Relaxed crystal structures

Ca2CuSe3 (P63/mcm), relaxed in r2SCAN:
{"group": "P6_3/mcm", "cell": {"a": 6.812, "c": 6.932}, "sites": [["Ca", "4d", "1/3", "2/3", 0], ["Cu", "2b", 0, 0, 0], ["Se", "6g", 0.3046, 0, 0.25]]}

Ca2CuSe3 (P-3m1), relaxed in r2SCAN:
{"group": "P-3m1", "cell": {"a": 4.214, "c": 18.827}, "sites": [["Se", "2d", "1/3", "2/3", 0.0857], ["Cu", "2d", "2/3", "1/3", 0.0455], ["Ca", "2c", 0, 0, 0.176], ["Se", "2d", "2/3", "1/3", 0.2666], ["Ca", "2d", "1/3", "2/3", 0.3581], ["Se", "2c", 0, 0, 0.4379]]}

Ca3Se4 (P-3m1), relaxed in r2SCAN:
{"group": "P-3m1", "cell": {"a": 4.33, "c": 11.975}, "sites": [["Ca", "1a", 0, 0, 0], ["Se", "2d", "2/3", "1/3", 0.1398], ["Ca", "2d", "1/3", "2/3", 0.2815], ["Se", "2c", 0, 0, 0.402]]}

Ca2CuSe3 (P4/nmm), relaxed in r2SCAN:
{"group": "P4/nmm", "origin": 1, "cell": {"a": 4.115, "c": 17.696}, "sites": [["Cu", "2a", 0, 0, 0], ["Se", "2c", 0, 0.5, 0.0736], ["Ca", "2c", 0, 0.5, 0.2486], ["Se", "2c", 0.5, 0, 0.2462], ["Ca", "2c", 0.5, 0, 0.4144], ["Se", "2c", 0, 0.5, 0.4164]]}

Ca2CuSe3 (Pnma), relaxed in r2SCAN:
{"group": "Pnma", "cell": {"a": 11.135, "b": 4.003, "c": 12.819}, "sites": [["Ca", "4c", 0.8039, 0.25, -0.0036], ["Ca", "4c", 0.0162, 0.25, 0.7254], ["Cu", "4c", 0.2314, 0.25, 0.2233], ["Se", "4c", 0.048, 0.25, 0.1177], ["Se", "4c", 0.38, 0.25, 0.0884], ["Se", "4c", 0.2572, 0.25, 0.8281]]}

Ca2CuSe3 (P3m1), relaxed in r2SCAN:
{"group": "P3m1", "cell": {"a": 4.112, "c": 117.864}, "sites": [["Se", "1a", 0, 0, 0], ["Ca", "1b", "1/3", "2/3", 0.0135], ["Ca", "1a", 0, 0, 0.043], ["Ca", "1c", "2/3", "1/3", 0.0725], ["Ca", "1b", "1/3", "2/3", 0.102], ["Ca", "1a", 0, 0, 0.1315], ["Ca", "1c", "2/3", "1/3", 0.161], ["Ca", "1b", "1/3", "2/3", 0.1904], ["Ca", "1a", 0, 0, 0.2199], ["Ca", "1c", "2/3", "1/3", 0.2494], ["Ca", "1b", "1/3", "2/3", 0.2789], ["Ca", "1a", 0, 0, 0.3083], ["Ca", "1c", "2/3", "1/3", 0.3378], ["Ca", "1b", "1/3", "2/3", 0.3673], ["Ca", "1a", 0, 0, 0.3968], ["Ca", "1c", "2/3", "1/3", 0.4263], ["Ca", "1b", "1/3", "2/3", 0.4557], ["Ca", "1a", 0, 0, 0.4852], ["Ca", "1c", "2/3", "1/3", 0.5147], ["Ca", "1b", "1/3", "2/3", 0.5442], ["Ca", "1a", 0, 0, 0.5736], ["Ca", "1c", "2/3", "1/3", 0.6031], ["Ca", "1b", "1/3", "2/3", 0.6326], ["Ca", "1a", 0, 0, 0.6621], ["Ca", "1c", "2/3", "1/3", 0.6916], ["Se", "1c", "2/3", "1/3", 0.0283], ["Se", "1b", "1/3", "2/3", 0.0578], ["Se", "1a", 0, 0, 0.0872], ["Se", "1c", "2/3", "1/3", 0.1167], ["Se", "1b", "1/3", "2/3", 0.1462], ["Se", "1a", 0, 0, 0.1757], ["Se", "1c", "2/3", "1/3", 0.2052], ["Se", "1b", "1/3", "2/3", 0.2346], ["Se", "1a", 0, 0, 0.2641], ["Se", "1c", "2/3", "1/3", 0.2936], ["Se", "1b", "1/3", "2/3", 0.3231], ["Se", "1a", 0, 0, 0.3526], ["Se", "1c", "2/3", "1/3", 0.382], ["Se", "1b", "1/3", "2/3", 0.4115], ["Se", "1a", 0, 0, 0.441], ["Se", "1c", "2/3", "1/3", 0.4705], ["Se", "1b", "1/3", "2/3", 0.4999], ["Se", "1a", 0, 0, 0.5294], ["Se", "1c", "2/3", "1/3", 0.5589], ["Se", "1b", "1/3", "2/3", 0.5884], ["Se", "1a", 0, 0, 0.6179], ["Se", "1c", "2/3", "1/3", 0.6473], ["Se", "1b", "1/3", "2/3", 0.6768], ["Se", "1a", 0, 0, 0.7068], ["Cu", "1b", "1/3", "2/3", 0.7123], ["Se", "1b", "1/3", "2/3", 0.7328], ["Cu", "1c", "2/3", "1/3", 0.7378], ["Cu", "1b", "1/3", "2/3", 0.7539], ["Se", "1c", "2/3", "1/3", 0.759], ["Cu", "1c", "2/3", "1/3", 0.7795], ["Se", "1a", 0, 0, 0.7844], ["Se", "1a", 0, 0, 0.8049], ["Cu", "1b", "1/3", "2/3", 0.8099], ["Se", "1b", "1/3", "2/3", 0.8303], ["Cu", "1c", "2/3", "1/3", 0.8355], ["Cu", "1b", "1/3", "2/3", 0.8515], ["Se", "1c", "2/3", "1/3", 0.8567], ["Cu", "1c", "2/3", "1/3", 0.877], ["Se", "1a", 0, 0, 0.8821], ["Se", "1a", 0, 0, 0.9026], ["Cu", "1b", "1/3", "2/3", 0.9076], ["Se", "1b", "1/3", "2/3", 0.928], ["Cu", "1c", "2/3", "1/3", 0.9333], ["Cu", "1b", "1/3", "2/3", 0.9492], ["Se", "1c", "2/3", "1/3", 0.9545], ["Cu", "1c", "2/3", "1/3", 0.9748], ["Se", "1a", 0, 0, 0.9798]]}

Ca2CuSe3 (C2/m), relaxed in r2SCAN:
{"group": "C2/m", "cell": {"a": 7.237, "b": 4.25, "c": 18.765, "beta": 90.09}, "sites": [["Se", "4i", 0.6862, 0, 0.0855], ["Cu", "4i", 0.3551, 0, 0.0458], ["Ca", "4i", 0.0205, 0, 0.1763], ["Se", "4i", 0.3546, 0, 0.2672], ["Ca", "4i", 0.6954, 0, 0.3589], ["Se", "4i", 0.0357, 0, 0.4393]]}

Ca2CuSe3 (P3m1), relaxed in r2SCAN:
{"group": "P3m1", "cell": {"a": 4.107, "c": 128.069}, "sites": [["Se", "1a", 0, 0, 0], ["Ca", "1b", "1/3", "2/3", 0.0132], ["Ca", "1a", 0, 0, 0.0404], ["Ca", "1c", "2/3", "1/3", 0.0676], ["Ca", "1b", "1/3", "2/3", 0.0948], ["Ca", "1a", 0, 0, 0.1219], ["Ca", "1c", "2/3", "1/3", 0.1491], ["Ca", "1b", "1/3", "2/3", 0.1762], ["Ca", "1a", 0, 0, 0.2034], ["Ca", "1c", "2/3", "1/3", 0.2306], ["Ca", "1b", "1/3", "2/3", 0.2577], ["Ca", "1a", 0, 0, 0.2849], ["Ca", "1c", "2/3", "1/3", 0.312], ["Ca", "1b", "1/3", "2/3", 0.3392], ["Ca", "1a", 0, 0, 0.3663], ["Ca", "1c", "2/3", "1/3", 0.3935], ["Ca", "1b", "1/3", "2/3", 0.4206], ["Ca", "1a", 0, 0, 0.4478], ["Ca", "1c", "2/3", "1/3", 0.475], ["Ca", "1b", "1/3", "2/3", 0.5021], ["Ca", "1a", 0, 0, 0.5293], ["Ca", "1c", "2/3", "1/3", 0.5564], ["Ca", "1b", "1/3", "2/3", 0.5836], ["Ca", "1a", 0, 0, 0.6107], ["Ca", "1c", "2/3", "1/3", 0.6379], ["Ca", "1b", "1/3", "2/3", 0.665], ["Ca", "1a", 0, 0, 0.6922], ["Se", "1c", "2/3", "1/3", 0.0269], ["Se", "1b", "1/3", "2/3", 0.0541], ["Se", "1a", 0, 0, 0.0812], ["Se", "1c", "2/3", "1/3", 0.1084], ["Se", "1b", "1/3", "2/3", 0.1355], ["Se", "1a", 0, 0, 0.1627], ["Se", "1c", "2/3", "1/3", 0.1899], ["Se", "1b", "1/3", "2/3", 0.217], ["Se", "1a", 0, 0, 0.2442], ["Se", "1c", "2/3", "1/3", 0.2713], ["Se", "1b", "1/3", "2/3", 0.2985], ["Se", "1a", 0, 0, 0.3256], ["Se", "1c", "2/3", "1/3", 0.3528], ["Se", "1b", "1/3", "2/3", 0.38], ["Se", "1a", 0, 0, 0.4071], ["Se", "1c", "2/3", "1/3", 0.4343], ["Se", "1b", "1/3", "2/3", 0.4614], ["Se", "1a", 0, 0, 0.4886], ["Se", "1c", "2/3", "1/3", 0.5157], ["Se", "1b", "1/3", "2/3", 0.5429], ["Se", "1a", 0, 0, 0.57], ["Se", "1c", "2/3", "1/3", 0.5972], ["Se", "1b", "1/3", "2/3", 0.6243], ["Se", "1a", 0, 0, 0.6515], ["Se", "1c", "2/3", "1/3", 0.6786], ["Se", "1b", "1/3", "2/3", 0.7062], ["Cu", "1c", "2/3", "1/3", 0.7113], ["Se", "1c", "2/3", "1/3", 0.7302], ["Cu", "1a", 0, 0, 0.7349], ["Cu", "1c", "2/3", "1/3", 0.7496], ["Se", "1a", 0, 0, 0.7543], ["Cu", "1a", 0, 0, 0.7732], ["Se", "1b", "1/3", "2/3", 0.7777], ["Se", "1b", "1/3", "2/3", 0.7966], ["Cu", "1c", "2/3", "1/3", 0.8013], ["Se", "1c", "2/3", "1/3", 0.82], ["Cu", "1a", 0, 0, 0.8248], ["Cu", "1c", "2/3", "1/3", 0.8395], ["Se", "1a", 0, 0, 0.8443], ["Cu", "1a", 0, 0, 0.863], ["Se", "1b", "1/3", "2/3", 0.8677], ["Se", "1b", "1/3", "2/3", 0.8866], ["Cu", "1c", "2/3", "1/3", 0.8912], ["Se", "1c", "2/3", "1/3", 0.91], ["Cu", "1a", 0, 0, 0.9148], ["Cu", "1c", "2/3", "1/3", 0.9295], ["Se", "1a", 0, 0, 0.9342], ["Cu", "1a", 0, 0, 0.9531], ["Se", "1b", "1/3", "2/3", 0.9577], ["Se", "1b", "1/3", "2/3", 0.9765], ["Cu", "1a", 0, 0, 0.9821]]}

Ca2CuSe3 (P21/c), relaxed in r2SCAN:
{"group": "P2_1/n", "cell": {"a": 12.368, "b": 11.084, "c": 4.136, "beta": 85.53}, "sites": [["Ca", "4e", 1.0162, 0.8276, 0.2643], ["Ca", "4e", 0.7045, -0.0196, 0.3104], ["Cu", "4e", 0.2176, 0.2577, 0.2878], ["Se", "4e", 0.1246, 0.0728, 0.2195], ["Se", "4e", 0.0573, 0.4095, 0.3721], ["Se", "4e", 0.8157, 0.2133, 0.2602]]}

Ca2CuSe3 (Cmc21), relaxed in r2SCAN:
{"group": "Cmc2_1", "cell": {"a": 4.154, "b": 131.397, "c": 4.199}, "sites": [["Ca", "4a", 0, 0.0807, -0.0069], ["Ca", "4a", 0, 0.1256, 0.0002], ["Ca", "4a", 0, 0.1708, 0.0001], ["Ca", "4a", 0, 0.2161, 0], ["Ca", "4a", 0, 0.2613, 0], ["Ca", "4a", 0, 0.3065, 0.0001], ["Ca", "4a", 0, 0.3518, 0.0001], ["Ca", "4a", 0, 0.3972, 0.0007], ["Cu", "4a", 0, 0.0144, 0.4801], ["Cu", "4a", 0, 0.0503, 0.4442], ["Cu", "4a", 0, 0.4391, 0.1605], ["Cu", "4a", 0, 0.4678, 0.4607], ["Se", "4a", 0, 0.023, 0.9802], ["Se", "4a", 0, 0.0591, 0.9471], ["Se", "4a", 0, 0.1031, 0.0004], ["Se", "4a", 0, 0.1482, 0.0002], ["Se", "4a", 0, 0.1935, 0.0001], ["Se", "4a", 0, 0.2387, 0.0001], ["Se", "4a", 0, 0.2839, 0.0001], ["Se", "4a", 0, 0.3292, 0.0002], ["Se", "4a", 0, 0.3744, 0.0002], ["Se", "4a", 0, 0.4201, 0.9926], ["Se", "4a", 0, 0.4588, 0.9619], ["Se", "4a", 0, 0.4948, 0.9816]]}
